Relaxed structures from a DFT study of Cr on Pt's site in free-standing monolayer 1T-PtSe2

They can include metastable forms and reference structures, such as a clean host or a free molecule. Learned potentials proposed many of the starting structures, and made any amorphous part.

A slab (CrPt24Se50, charge +2, net moment 2 μB), relaxed in r2SCAN+rVV10:
75
Lattice="18.4222 0 0 -9.2111 15.9541 0 0 0 19" pbc="T T F"
Se 9.209 13.737 8.009
Se 16.568 1.009 8.107
Se 0.002 4.207 8.137
Se 1.751 0.986 8.184
Se 5.455 1.055 8.216
Se 9.198 1.059 8.189
Se 12.93 1.05 8.193
Se 3.646 4.234 8.199
Se 7.332 4.242 8.202
Se 11.051 4.244 8.189
Se 14.755 4.239 8.173
Se -1.839 7.434 8.167
Se 1.844 7.443 8.164
Se 9.205 7.44 8.177
Se 12.904 7.447 8.191
Se 5.518 7.46 8.189
Se -3.686 10.648 8.184
Se -0.002 10.634 8.177
Se 11.06 10.646 8.163
Se 3.683 10.656 8.189
Se 7.372 10.672 8.176
Se -5.548 13.847 8.178
Se -1.858 13.83 8.187
Se 1.848 13.825 8.194
Se 5.529 13.839 8.186
Pt 7.343 0.004 9.513
Pt 11.062 0.004 9.51
Pt 1.8 3.116 9.506
Pt 16.606 3.111 9.462
Pt 5.486 3.183 9.543
Pt 9.2 3.187 9.515
Pt 12.913 3.186 9.507
Pt 0.011 6.339 9.468
Pt -3.67 6.362 9.502
Pt 3.679 6.375 9.508
Pt 7.361 6.381 9.512
Pt 11.054 6.378 9.509
Pt -5.531 9.586 9.507
Pt -1.842 9.56 9.498
Pt 1.843 9.565 9.502
Pt 5.539 9.598 9.507
Pt 9.215 9.581 9.483
Pt -3.699 12.777 9.514
Pt -0.006 12.762 9.506
Pt 3.687 12.773 9.531
Pt 7.395 12.808 9.503
Pt 11.022 12.789 9.477
Cr 9.092 15.7 9.502
Pt 5.56 15.939 9.542
Pt -5.603 15.939 9.558
Se -0.016 1.998 10.825
Se 7.356 2.126 10.846
Se 11.06 2.132 10.833
Se 14.763 2.117 10.842
Se -1.816 5.25 10.798
Se 1.84 5.272 10.813
Se 5.522 5.32 10.85
Se 9.209 5.317 10.836
Se 12.904 5.309 10.83
Se -3.685 8.496 10.826
Se 0.005 8.468 10.81
Se 3.698 8.511 10.827
Se 7.384 8.519 10.825
Se 11.045 8.515 10.822
Se -5.558 11.725 10.826
Se -1.851 11.69 10.827
Se 1.838 11.691 10.837
Se 5.557 11.725 10.836
Se 9.216 11.71 10.828
Se -3.704 14.898 10.847
Se -0.006 14.897 10.825
Se 3.645 2.109 10.878
Se -7.393 14.851 10.925
Se 3.683 14.901 10.855
Se 7.302 14.848 10.991

A slab (CrPt24Se50, charge +2, net moment 2 μB), relaxed in r2SCAN+rVV10:
75
Lattice="18.4222 0 0 -9.2111 15.9541 0 0 0 19" pbc="T T F"
Se 16.495 1.111 8.013
Se 1.79 1.094 8.122
Se -5.573 13.85 8.14
Se 5.5 1.054 8.177
Se 9.209 1.052 8.192
Se 12.902 1.05 8.17
Se 0.005 4.243 8.189
Se 3.652 4.227 8.198
Se 14.763 4.235 8.179
Se 7.359 4.256 8.189
Se 11.051 4.26 8.179
Se -1.828 7.434 8.19
Se 1.835 7.438 8.195
Se 12.911 7.446 8.192
Se 5.526 7.456 8.187
Se 9.217 7.48 8.2
Se -3.691 10.635 8.165
Se -0.004 10.637 8.176
Se 3.692 10.647 8.189
Se 7.394 10.7 8.216
Se 11.053 10.678 8.2
Se -1.857 13.828 8.166
Se 1.852 13.821 8.185
Se 5.552 13.833 8.184
Se 9.183 13.931 8.18
Pt 3.599 0.016 9.47
Pt 14.774 0.01 9.488
Cr 18.242 0.206 9.505
Pt 16.6 3.145 9.505
Pt 1.809 3.167 9.548
Pt 5.511 3.176 9.511
Pt 9.206 3.189 9.509
Pt 12.899 3.182 9.488
Pt -3.672 6.358 9.511
Pt 0.004 6.372 9.532
Pt 3.681 6.37 9.511
Pt 7.369 6.39 9.514
Pt 11.055 6.388 9.513
Pt -5.532 9.582 9.511
Pt -1.852 9.574 9.501
Pt 1.84 9.576 9.505
Pt 5.54 9.59 9.513
Pt 9.222 9.608 9.542
Pt -3.73 12.775 9.469
Pt -0.015 12.767 9.497
Pt 3.699 12.767 9.518
Pt 11.004 12.835 9.506
Pt -1.869 15.949 9.503
Pt 1.854 15.948 9.51
Pt 7.39 12.83 9.562
Se 3.66 2.111 10.847
Se 7.356 2.122 10.832
Se 11.06 2.129 10.825
Se 14.742 2.117 10.834
Se -1.838 5.278 10.84
Se 5.525 5.309 10.834
Se 9.208 5.318 10.835
Se 12.894 5.3 10.828
Se -3.692 8.497 10.829
Se -0.009 8.515 10.836
Se 3.689 8.51 10.825
Se 7.371 8.517 10.844
Se -5.569 11.727 10.816
Se -1.883 11.715 10.81
Se 1.833 11.709 10.828
Se -3.756 14.901 10.801
Se -0.013 14.894 10.826
Se 3.718 14.902 10.832
Se -7.478 14.966 10.831
Se 1.85 5.314 10.858
Se 11.054 8.511 10.851
Se 5.538 11.707 10.852
Se 9.212 11.737 10.879
Se 7.337 14.918 10.941
Se -0.009 2.199 10.987

A slab (CrPt24Se50, charge +1, net moment 1 μB), relaxed in r2SCAN+rVV10:
75
Lattice="18.4222 0 0 -9.2111 15.9541 0 0 0 19" pbc="T T F"
Se 16.517 1.102 8.042
Se 1.795 1.066 8.167
Se 5.501 1.054 8.207
Se 9.212 1.053 8.209
Se 12.914 1.054 8.19
Se 0.006 4.239 8.197
Se 3.655 4.229 8.213
Se 7.357 4.248 8.205
Se 14.756 4.246 8.191
Se 11.055 4.255 8.197
Se -1.835 7.44 8.209
Se 1.833 7.441 8.21
Se 5.52 7.449 8.201
Se 9.211 7.459 8.204
Se 12.905 7.451 8.21
Se -3.69 10.643 8.203
Se -0.004 10.639 8.208
Se 3.684 10.647 8.21
Se 7.377 10.673 8.211
Se 11.05 10.663 8.207
Se -5.559 13.846 8.187
Se -1.851 13.829 8.203
Se 1.851 13.823 8.209
Se 5.544 13.831 8.195
Se 9.185 13.865 8.163
Pt 3.619 0.011 9.518
Pt 7.353 0.001 9.528
Pt 11.073 0 9.526
Pt 14.784 0.005 9.506
Cr 18.242 0.099 9.522
Pt 5.511 3.181 9.531
Pt 9.209 3.189 9.523
Pt 12.906 3.185 9.509
Pt 16.599 3.151 9.507
Pt -3.675 6.367 9.528
Pt 0.002 6.369 9.538
Pt 3.678 6.37 9.526
Pt 7.366 6.383 9.522
Pt 11.055 6.385 9.523
Pt -5.535 9.587 9.529
Pt -1.848 9.575 9.53
Pt 1.842 9.573 9.53
Pt 5.533 9.584 9.525
Pt 9.212 9.592 9.53
Pt -3.71 12.779 9.516
Pt -0.004 12.768 9.529
Pt 3.698 12.769 9.537
Pt 11.011 12.815 9.517
Pt 1.811 3.161 9.554
Pt 7.379 12.804 9.551
Se 7.363 2.13 10.849
Se 11.066 2.133 10.841
Se 14.755 2.117 10.844
Se -1.835 5.28 10.848
Se 5.525 5.314 10.847
Se 9.21 5.319 10.843
Se 12.897 5.306 10.842
Se -3.692 8.505 10.85
Se 3.691 8.506 10.845
Se 7.372 8.513 10.847
Se -5.561 11.729 10.839
Se -1.862 11.712 10.844
Se -3.724 14.907 10.839
Se 0.002 14.9 10.848
Se 3.723 14.905 10.846
Se 3.664 2.119 10.867
Se 1.845 5.308 10.863
Se -0.004 8.506 10.854
Se 11.048 8.514 10.85
Se 1.844 11.706 10.854
Se 5.538 11.703 10.862
Se 9.209 11.722 10.866
Se -7.439 14.931 10.861
Se -0.012 2.165 10.957
Se 7.33 14.879 10.958

A slab (CrPt24Se50, charge +1, net moment 3 μB), relaxed in r2SCAN+rVV10:
75
Lattice="18.4222 0 0 -9.2111 15.9541 0 0 0 19" pbc="T T F"
Se 1.829 1.118 8.132
Se 16.583 1.064 8.051
Se 0.032 4.27 8.141
Se 5.536 13.791 8.143
Se 9.161 13.812 8.136
Se 9.205 1.048 8.181
Se 12.929 1.039 8.153
Se 5.474 1.057 8.201
Se 7.378 4.238 8.174
Se 11.075 4.24 8.175
Se 14.773 4.239 8.151
Se 3.694 4.27 8.168
Se 5.533 7.44 8.17
Se 9.228 7.441 8.175
Se -1.841 7.454 8.169
Se 1.842 7.46 8.179
Se 12.904 7.456 8.181
Se -0.016 10.646 8.177
Se 3.674 10.63 8.179
Se 7.362 10.617 8.17
Se -3.711 10.664 8.187
Se 11.031 10.68 8.203
Se -1.881 13.833 8.186
Se 1.838 13.821 8.168
Se -5.602 13.867 8.216
Pt -1.777 3.139 9.441
Pt 5.609 15.924 9.443
Pt 7.341 0.004 9.51
Pt 1.854 3.217 9.497
Pt 5.522 3.195 9.504
Pt 9.226 3.178 9.5
Pt 12.938 3.166 9.478
Pt -3.668 6.362 9.487
Pt 0.005 6.385 9.493
Pt 3.689 6.391 9.499
Pt 7.381 6.371 9.489
Pt 11.07 6.371 9.5
Pt -1.86 9.582 9.497
Pt 1.829 9.582 9.508
Pt 5.521 9.562 9.499
Pt 9.205 9.568 9.506
Pt 12.878 9.591 9.511
Pt 7.356 12.736 9.501
Pt -3.729 12.787 9.52
Pt -0.017 12.774 9.497
Pt 3.687 12.758 9.493
Pt 1.868 15.949 9.487
Cr -9.21 15.952 9.499
Pt 3.601 0.029 9.555
Pt 10.987 12.814 9.559
Se 7.371 2.132 10.828
Se 11.09 2.119 10.811
Se 14.812 2.086 10.782
Se -1.822 5.273 10.796
Se 1.848 5.336 10.828
Se 5.536 5.323 10.818
Se 9.225 5.307 10.82
Se 12.92 5.288 10.812
Se -3.694 8.497 10.817
Se -0.018 8.512 10.823
Se 3.676 8.513 10.828
Se 7.367 8.493 10.819
Se 11.05 8.499 10.83
Se -5.563 11.713 10.848
Se -1.865 11.713 10.822
Se 1.832 11.716 10.823
Se 5.515 11.683 10.829
Se -3.719 14.914 10.845
Se 0.004 14.905 10.816
Se 3.736 14.896 10.796
Se 0.049 2.14 10.862
Se 3.674 2.162 10.855
Se 9.177 11.683 10.858
Se 7.382 14.836 10.865
Se -7.372 14.888 10.949

A slab (CrPt24Se50, charge +1, net moment 5 μB), relaxed in r2SCAN+rVV10:
75
Lattice="18.4222 0 0 -9.2111 15.9541 0 0 0 19" pbc="T T F"
Se 1.849 1.069 8.103
Se 16.571 1.07 8.103
Se 9.212 13.822 8.104
Se 5.506 1.055 8.174
Se 9.21 1.056 8.178
Se 12.916 1.055 8.173
Se -0.001 4.236 8.169
Se 3.666 4.24 8.174
Se 14.755 4.242 8.172
Se 7.362 4.251 8.174
Se 11.059 4.251 8.173
Se -1.837 7.441 8.181
Se 1.837 7.441 8.182
Se 5.52 7.448 8.178
Se 12.901 7.449 8.178
Se 9.211 7.453 8.174
Se -3.686 10.643 8.182
Se 0 10.636 8.184
Se 3.686 10.643 8.181
Se 7.372 10.659 8.173
Se 11.051 10.658 8.174
Se -5.544 13.836 8.169
Se -1.85 13.824 8.182
Se 1.849 13.824 8.182
Se 5.543 13.837 8.168
Cr -0.002 0.002 9.501
Pt 3.639 0 9.499
Pt 7.354 0 9.501
Pt 11.067 0 9.5
Pt 14.782 0.001 9.499
Pt -1.822 3.154 9.499
Pt 1.819 3.153 9.501
Pt 5.513 3.183 9.496
Pt 9.211 3.189 9.496
Pt 12.909 3.183 9.494
Pt -3.678 6.37 9.5
Pt 0 6.366 9.506
Pt 3.677 6.369 9.501
Pt 7.367 6.383 9.496
Pt 11.055 6.383 9.496
Pt -5.534 9.585 9.501
Pt -1.844 9.571 9.506
Pt 1.844 9.572 9.506
Pt 5.534 9.585 9.501
Pt 9.211 9.588 9.496
Pt -7.391 12.801 9.5
Pt -3.699 12.771 9.506
Pt 0 12.766 9.506
Pt 3.698 12.771 9.506
Pt 7.391 12.802 9.5
Se 3.667 2.117 10.832
Se 7.362 2.13 10.821
Se 11.061 2.13 10.82
Se 14.754 2.118 10.831
Se -1.84 5.296 10.828
Se 1.839 5.295 10.827
Se 5.525 5.31 10.82
Se 9.211 5.318 10.819
Se 12.897 5.311 10.82
Se -3.691 8.505 10.824
Se 0 8.502 10.828
Se 3.691 8.505 10.824
Se 7.374 8.514 10.82
Se 11.048 8.514 10.821
Se -5.545 11.713 10.827
Se -1.849 11.704 10.828
Se 1.849 11.704 10.828
Se 5.546 11.713 10.826
Se 9.211 11.72 10.832
Se -3.707 14.9 10.827
Se 0 14.898 10.824
Se 3.706 14.9 10.826
Se -0.002 2.14 10.897
Se -7.363 14.887 10.896
Se 7.36 14.886 10.897

A slab (CrPt24Se50, net moment 2 μB), relaxed in r2SCAN+rVV10:
75
Lattice="18.4222 0 0 -9.2111 15.9541 0 0 0 19" pbc="T T F"
Se 1.846 1.105 8.113
Se 16.574 1.074 8.087
Se 9.186 13.806 8.124
Se 5.492 1.059 8.183
Se 9.208 1.056 8.176
Se 12.918 1.051 8.163
Se 7.374 4.246 8.172
Se 11.065 4.246 8.174
Se 14.756 4.248 8.16
Se 0.016 4.261 8.153
Se 3.691 4.265 8.162
Se 5.532 7.444 8.169
Se 9.22 7.442 8.173
Se -1.842 7.451 8.169
Se 1.844 7.453 8.171
Se 12.899 7.451 8.176
Se -0.008 10.643 8.17
Se 3.683 10.636 8.173
Se 7.367 10.628 8.169
Se -3.7 10.653 8.178
Se 11.041 10.662 8.187
Se -5.572 13.849 8.193
Se -1.866 13.832 8.177
Se 1.843 13.826 8.169
Se 5.54 13.813 8.16
Pt 3.627 0.016 9.52
Pt 7.348 0.004 9.499
Pt -1.805 3.16 9.463
Pt 1.846 3.2 9.484
Pt 5.521 3.193 9.495
Pt 9.219 3.184 9.498
Pt 12.921 3.177 9.486
Pt -3.674 6.372 9.491
Pt 0.003 6.383 9.489
Pt 3.685 6.386 9.494
Pt 7.374 6.377 9.493
Pt 11.063 6.375 9.498
Pt -1.852 9.58 9.493
Pt 1.837 9.579 9.496
Pt 5.526 9.571 9.496
Pt 9.208 9.571 9.499
Pt 12.884 9.584 9.502
Pt -3.712 12.779 9.507
Pt -0.009 12.772 9.492
Pt 3.691 12.764 9.492
Pt 7.369 12.754 9.497
Pt 11.016 12.793 9.527
Cr -9.19 15.944 9.48
Pt 5.583 15.941 9.469
Pt 1.859 15.952 9.491
Se 0.03 2.136 10.847
Se 3.672 2.145 10.826
Se 7.366 2.13 10.821
Se 11.074 2.123 10.814
Se 14.782 2.107 10.796
Se -1.83 5.294 10.804
Se 1.843 5.323 10.817
Se 5.528 5.319 10.815
Se 9.218 5.312 10.819
Se 12.911 5.304 10.814
Se -3.688 8.507 10.817
Se -0.009 8.513 10.815
Se 3.679 8.513 10.822
Se 7.368 8.503 10.818
Se 11.052 8.504 10.823
Se -5.547 11.708 10.834
Se -1.855 11.71 10.817
Se 1.837 11.71 10.816
Se 5.524 11.696 10.823
Se 9.194 11.692 10.835
Se -3.711 14.907 10.829
Se -0.001 14.899 10.814
Se 3.716 14.896 10.805
Se -7.356 14.876 10.913
Se 7.379 14.857 10.855

A slab (CrPt24Se50, net moment 4 μB), relaxed in r2SCAN+rVV10:
75
Lattice="18.4222 0 0 -9.2111 15.9541 0 0 0 19" pbc="T T F"
Se 1.838 1.099 8.127
Se 16.574 1.077 8.097
Se 9.189 13.815 8.137
Se 5.495 1.058 8.185
Se 9.21 1.056 8.18
Se 12.92 1.052 8.17
Se 7.372 4.246 8.178
Se 11.064 4.246 8.179
Se 14.754 4.249 8.164
Se 0.013 4.263 8.16
Se 3.685 4.261 8.168
Se 5.53 7.444 8.175
Se 9.218 7.443 8.179
Se 12.899 7.448 8.178
Se -1.842 7.45 8.175
Se 1.843 7.453 8.178
Se -0.005 10.643 8.178
Se 3.684 10.638 8.181
Se 7.369 10.632 8.176
Se -3.697 10.65 8.181
Se 11.043 10.657 8.189
Se -5.569 13.845 8.194
Se -1.862 13.831 8.18
Se 1.846 13.826 8.176
Se 5.541 13.815 8.169
Pt 3.628 0.012 9.518
Pt 7.351 0.003 9.502
Pt 11.071 -0.002 9.497
Pt -1.809 3.165 9.471
Pt 1.84 3.197 9.491
Pt 5.518 3.19 9.499
Pt 9.217 3.184 9.502
Pt 12.92 3.179 9.492
Pt -3.675 6.373 9.496
Pt 0.002 6.383 9.497
Pt 3.684 6.384 9.499
Pt 7.372 6.377 9.498
Pt 11.061 6.376 9.501
Pt -1.85 9.579 9.499
Pt 1.839 9.578 9.504
Pt 5.527 9.572 9.502
Pt 9.209 9.572 9.505
Pt 12.887 9.582 9.504
Pt -3.709 12.776 9.508
Pt -0.007 12.771 9.499
Pt 3.693 12.765 9.502
Pt 7.371 12.759 9.506
Pt 11.02 12.789 9.528
Pt 5.583 15.943 9.479
Cr -9.209 15.952 9.499
Se 3.668 2.139 10.83
Se 7.365 2.129 10.824
Se 11.072 2.124 10.82
Se 14.78 2.109 10.806
Se -1.831 5.295 10.812
Se 1.842 5.321 10.824
Se 5.526 5.317 10.82
Se 9.217 5.312 10.823
Se 12.909 5.305 10.819
Se -3.687 8.506 10.822
Se -0.007 8.513 10.823
Se 3.681 8.511 10.827
Se 7.368 8.503 10.823
Se 11.053 8.505 10.826
Se -5.544 11.706 10.835
Se -1.853 11.709 10.822
Se 1.839 11.71 10.824
Se 5.526 11.695 10.83
Se 9.198 11.694 10.839
Se -3.709 14.904 10.829
Se 0 14.899 10.82
Se 3.717 14.898 10.814
Se 0.021 2.138 10.86
Se -7.363 14.877 10.903
Se 7.372 14.857 10.871

A slab (CrPt24Se50, net moment 2 μB), relaxed in r2SCAN+rVV10:
75
Lattice="18.4222 0 0 -9.2111 15.9541 0 0 0 19" pbc="T T F"
Se 16.563 1.109 8.08
Se 1.813 1.089 8.153
Se 5.49 1.059 8.193
Se 9.214 1.058 8.187
Se 12.933 1.054 8.178
Se 7.364 4.244 8.186
Se 11.057 4.248 8.183
Se 0.004 4.276 8.162
Se 3.673 4.257 8.178
Se 14.742 4.266 8.161
Se 5.523 7.444 8.179
Se 9.208 7.444 8.186
Se -1.85 7.462 8.177
Se 1.836 7.459 8.181
Se 12.888 7.456 8.183
Se 3.681 10.645 8.188
Se 7.363 10.641 8.191
Se -3.705 10.655 8.186
Se -0.01 10.65 8.18
Se 11.033 10.66 8.197
Se -5.576 13.845 8.2
Se -1.864 13.837 8.184
Se 1.849 13.831 8.18
Se 5.547 13.819 8.185
Se 9.171 13.823 8.162
Pt 3.617 0.012 9.522
Pt 7.349 0.007 9.507
Pt 11.079 0.003 9.502
Cr 18.346 0.012 9.524
Pt -1.824 3.187 9.468
Pt 1.821 3.197 9.498
Pt 5.507 3.19 9.508
Pt 9.212 3.186 9.509
Pt 12.917 3.186 9.493
Pt -3.684 6.385 9.499
Pt -0.006 6.394 9.499
Pt 3.674 6.384 9.502
Pt 7.363 6.376 9.505
Pt 11.053 6.379 9.506
Pt -1.856 9.589 9.503
Pt 1.834 9.584 9.506
Pt 5.52 9.571 9.509
Pt 9.201 9.572 9.514
Pt 12.879 9.587 9.51
Pt -3.714 12.782 9.511
Pt -0.008 12.778 9.501
Pt 3.692 12.769 9.512
Pt 7.362 12.756 9.535
Pt 11.012 12.79 9.535
Pt 5.596 15.95 9.493
Se 3.652 2.139 10.833
Se 7.359 2.132 10.83
Se 11.072 2.129 10.825
Se 14.777 2.123 10.812
Se -1.841 5.309 10.814
Se 1.83 5.325 10.826
Se 5.515 5.318 10.827
Se 9.209 5.314 10.83
Se 12.902 5.31 10.82
Se -3.693 8.515 10.827
Se -0.013 8.521 10.826
Se 3.672 8.511 10.829
Se 7.359 8.501 10.831
Se 11.047 8.506 10.832
Se -5.548 11.713 10.839
Se -1.856 11.719 10.825
Se 1.834 11.715 10.828
Se 5.513 11.686 10.849
Se -3.713 14.91 10.832
Se 0.004 14.906 10.822
Se 3.724 14.904 10.821
Se -0.01 2.153 10.872
Se 9.196 11.69 10.854
Se 7.352 14.838 10.92
Se -7.387 14.888 10.893

A slab (CrPt24Se50, charge +1, net moment 5 μB), relaxed in HSE06:
75
Lattice="18.4601 0 0 -9.23 15.9869 0 0 0 19" pbc="T T F"
Se 1.863 1.077 8.123
Se 16.595 1.077 8.122
Se 9.23 13.837 8.123
Se 5.52 1.059 8.191
Se 9.23 1.058 8.197
Se 12.94 1.059 8.191
Se 0 4.248 8.194
Se 3.677 4.251 8.191
Se 7.379 4.26 8.19
Se 11.081 4.26 8.19
Se 14.783 4.252 8.19
Se -1.84 7.457 8.205
Se 1.84 7.457 8.205
Se 5.532 7.464 8.197
Se 9.23 7.467 8.19
Se 12.928 7.464 8.196
Se -3.692 10.665 8.205
Se 0 10.658 8.209
Se 3.692 10.665 8.205
Se 7.387 10.677 8.191
Se 11.073 10.677 8.191
Se -5.552 13.864 8.194
Se -1.852 13.852 8.205
Se 1.852 13.852 8.206
Se 5.552 13.864 8.194
Cr -0.001 0.001 9.501
Pt 3.657 0 9.5
Pt 7.371 0 9.501
Pt 11.089 0 9.501
Pt 14.802 0 9.5
Pt -1.829 3.168 9.499
Pt 1.829 3.168 9.5
Pt 5.527 3.191 9.491
Pt 9.23 3.196 9.492
Pt 12.933 3.191 9.491
Pt -3.686 6.384 9.5
Pt 0 6.382 9.509
Pt 3.686 6.384 9.5
Pt 7.382 6.396 9.491
Pt 11.078 6.396 9.491
Pt -5.544 9.603 9.5
Pt -1.848 9.591 9.51
Pt 1.848 9.591 9.51
Pt 5.544 9.603 9.5
Pt 9.23 9.606 9.492
Pt -7.401 12.819 9.5
Pt -3.704 12.796 9.509
Pt 0 12.792 9.51
Pt 3.703 12.796 9.51
Pt 7.401 12.819 9.5
Se 3.678 2.124 10.807
Se 7.378 2.135 10.796
Se 11.082 2.135 10.796
Se 14.782 2.124 10.806
Se -1.843 5.31 10.809
Se 1.843 5.31 10.809
Se 5.537 5.322 10.796
Se 9.23 5.329 10.792
Se 12.923 5.322 10.796
Se -3.699 8.523 10.804
Se 0 8.521 10.811
Se 3.699 8.523 10.804
Se 7.39 8.53 10.796
Se 11.07 8.53 10.796
Se -5.554 11.736 10.809
Se -1.851 11.727 10.811
Se 1.851 11.727 10.812
Se 5.554 11.736 10.809
Se 9.23 11.74 10.807
Se -3.711 14.929 10.809
Se 0 14.929 10.805
Se 3.71 14.929 10.81
Se 0 2.154 10.877
Se -7.367 14.912 10.877
Se 7.365 14.911 10.878

A slab (CrPt24Se50, charge +1, net moment 3 μB), relaxed in HSE06:
75
Lattice="18.4601 0 0 -9.23 15.9869 0 0 0 19" pbc="T T F"
Se 1.843 1.122 8.147
Se 16.603 1.076 8.073
Se 12.953 1.044 8.172
Se 5.49 1.063 8.22
Se 9.224 1.052 8.203
Se 7.392 4.25 8.195
Se 0.028 4.278 8.167
Se 3.702 4.279 8.19
Se 11.095 4.251 8.194
Se 14.799 4.25 8.169
Se -1.843 7.471 8.193
Se 1.847 7.475 8.202
Se 5.545 7.456 8.192
Se 9.245 7.458 8.195
Se 12.93 7.473 8.202
Se 7.376 10.641 8.192
Se -3.716 10.686 8.213
Se -0.015 10.667 8.204
Se 3.681 10.651 8.202
Se 11.054 10.698 8.221
Se 1.841 13.848 8.193
Se 5.544 13.824 8.17
Se 9.184 13.831 8.152
Se -5.606 13.892 8.238
Se -1.883 13.862 8.212
Pt -1.79 3.157 9.447
Cr 0 -0.001 9.5
Pt 3.623 0.027 9.55
Pt 7.36 0.005 9.513
Pt 1.858 3.22 9.497
Pt 5.536 3.204 9.505
Pt 9.245 3.187 9.498
Pt 12.962 3.175 9.475
Pt -3.676 6.378 9.487
Pt 0.006 6.398 9.495
Pt 3.697 6.404 9.5
Pt 7.396 6.387 9.49
Pt 11.092 6.386 9.498
Pt -1.861 9.601 9.503
Pt 1.835 9.6 9.51
Pt 5.533 9.583 9.5
Pt 9.224 9.589 9.505
Pt 12.906 9.609 9.513
Pt -3.731 12.812 9.526
Pt -0.014 12.8 9.502
Pt 3.695 12.783 9.496
Pt 7.373 12.766 9.503
Pt 1.871 15.982 9.488
Pt 5.607 15.96 9.451
Pt 11.021 12.83 9.553
Se 7.389 2.139 10.807
Se 11.113 2.125 10.789
Se 14.837 2.095 10.763
Se 0.046 2.155 10.848
Se 3.686 2.163 10.83
Se -1.824 5.289 10.78
Se 1.854 5.345 10.808
Se 5.549 5.336 10.798
Se 9.246 5.32 10.797
Se 12.947 5.301 10.788
Se -3.699 8.514 10.799
Se -0.014 8.529 10.806
Se 3.686 8.53 10.809
Se 7.384 8.512 10.799
Se 11.074 8.517 10.808
Se -5.569 11.737 10.831
Se -1.865 11.736 10.807
Se 1.838 11.737 10.806
Se 5.529 11.708 10.81
Se 9.202 11.709 10.833
Se -3.723 14.943 10.829
Se 0.007 14.935 10.798
Se 3.741 14.924 10.78
Se -7.373 14.911 10.927
Se 7.387 14.865 10.853

A slab (CrPt24Se50, net moment 4 μB), relaxed in HSE06:
75
Lattice="18.4601 0 0 -9.23 15.9869 0 0 0 19" pbc="T T F"
Se 1.85 1.105 8.143
Se 16.598 1.088 8.115
Se 5.508 1.063 8.205
Se 9.229 1.058 8.202
Se 12.945 1.055 8.187
Se 0.011 4.275 8.182
Se 3.695 4.271 8.188
Se 7.388 4.254 8.199
Se 11.086 4.254 8.198
Se 14.781 4.26 8.181
Se -1.846 7.469 8.196
Se 1.848 7.47 8.198
Se 5.543 7.458 8.196
Se 9.236 7.455 8.2
Se 12.924 7.463 8.199
Se -3.706 10.672 8.205
Se -0.006 10.666 8.199
Se 3.693 10.659 8.202
Se 7.384 10.653 8.199
Se 11.064 10.674 8.209
Se 5.553 13.845 8.195
Se 9.21 13.833 8.158
Se -5.578 13.871 8.217
Se -1.867 13.86 8.203
Se 1.85 13.854 8.198
Cr 0.001 -0.001 9.501
Pt 3.643 0.01 9.518
Pt 7.366 0.003 9.504
Pt -1.817 3.179 9.472
Pt 1.844 3.204 9.49
Pt 5.53 3.197 9.499
Pt 9.237 3.189 9.502
Pt 12.946 3.185 9.489
Pt -3.683 6.387 9.494
Pt 0.003 6.399 9.495
Pt 3.692 6.397 9.498
Pt 7.388 6.388 9.498
Pt 11.084 6.387 9.501
Pt -1.854 9.6 9.5
Pt 1.843 9.599 9.503
Pt 5.538 9.589 9.503
Pt 9.228 9.588 9.505
Pt 12.913 9.599 9.506
Pt -3.716 12.801 9.511
Pt -0.007 12.797 9.499
Pt 3.7 12.789 9.502
Pt 7.386 12.783 9.51
Pt 11.047 12.807 9.528
Pt 1.864 15.984 9.496
Pt 5.587 15.976 9.482
Se 3.677 2.142 10.805
Se 7.38 2.133 10.803
Se 11.097 2.127 10.797
Se 14.809 2.115 10.783
Se 0.02 2.155 10.843
Se -1.834 5.312 10.791
Se 1.846 5.334 10.801
Se 5.537 5.328 10.798
Se 9.236 5.321 10.802
Se 12.937 5.314 10.796
Se -3.693 8.523 10.801
Se -0.006 8.532 10.801
Se 3.687 8.528 10.805
Se 7.382 8.517 10.802
Se 11.076 8.518 10.805
Se -5.551 11.726 10.818
Se -1.855 11.733 10.802
Se 1.842 11.733 10.802
Se 5.536 11.716 10.811
Se 9.219 11.712 10.818
Se -3.715 14.932 10.812
Se 0.001 14.929 10.799
Se 3.723 14.924 10.795
Se -7.368 14.898 10.885
Se 7.378 14.881 10.857

A slab (CrPt24Se50, net moment 2 μB), relaxed in HSE06:
75
Lattice="18.4601 0 0 -9.23 15.9869 0 0 0 19" pbc="T T F"
Se 1.856 1.111 8.136
Se 16.596 1.092 8.103
Se 5.505 1.059 8.208
Se 9.23 1.055 8.202
Se 12.95 1.052 8.187
Se 0.014 4.276 8.178
Se 3.699 4.272 8.187
Se 7.389 4.252 8.199
Se 11.087 4.252 8.197
Se 14.784 4.26 8.179
Se -1.844 7.469 8.195
Se 1.85 7.47 8.198
Se 5.545 7.458 8.196
Se 9.238 7.454 8.2
Se 12.925 7.464 8.2
Se -3.705 10.672 8.206
Se -0.004 10.665 8.199
Se 3.695 10.658 8.202
Se 7.387 10.65 8.2
Se 11.066 10.676 8.213
Se 5.558 13.841 8.193
Se 9.211 13.827 8.157
Se -5.579 13.87 8.221
Se -1.866 13.858 8.204
Se 1.852 13.853 8.197
Pt 3.639 0.01 9.52
Pt 7.365 0.002 9.504
Pt -1.815 3.178 9.465
Pt 1.847 3.207 9.486
Pt 5.531 3.196 9.499
Pt 9.238 3.188 9.501
Pt 12.948 3.184 9.487
Pt -3.681 6.387 9.493
Pt 0.004 6.399 9.493
Pt 3.694 6.397 9.498
Pt 7.389 6.387 9.498
Pt 11.086 6.385 9.5
Pt -1.852 9.599 9.5
Pt 1.844 9.598 9.502
Pt 5.54 9.588 9.503
Pt 9.229 9.586 9.507
Pt 12.914 9.598 9.507
Pt -3.715 12.801 9.513
Pt -0.005 12.797 9.498
Pt 3.703 12.789 9.5
Pt 7.388 12.778 9.512
Pt 11.048 12.806 9.534
Cr -9.224 15.984 9.496
Pt 1.867 15.983 9.495
Pt 5.595 15.976 9.478
Se 3.676 2.144 10.805
Se 7.381 2.132 10.803
Se 11.099 2.126 10.795
Se 14.813 2.115 10.778
Se 0.024 2.155 10.838
Se -1.832 5.309 10.786
Se 1.847 5.333 10.799
Se 5.539 5.327 10.798
Se 9.238 5.319 10.801
Se 12.939 5.313 10.794
Se -3.692 8.521 10.8
Se -0.005 8.531 10.8
Se 3.688 8.528 10.805
Se 7.384 8.515 10.802
Se 11.078 8.516 10.806
Se -5.551 11.725 10.821
Se -1.854 11.733 10.802
Se 1.845 11.733 10.801
Se 5.536 11.714 10.811
Se 9.219 11.709 10.821
Se -3.718 14.933 10.813
Se 0.003 14.93 10.797
Se 3.729 14.926 10.791
Se -7.362 14.892 10.897
Se 7.381 14.876 10.859
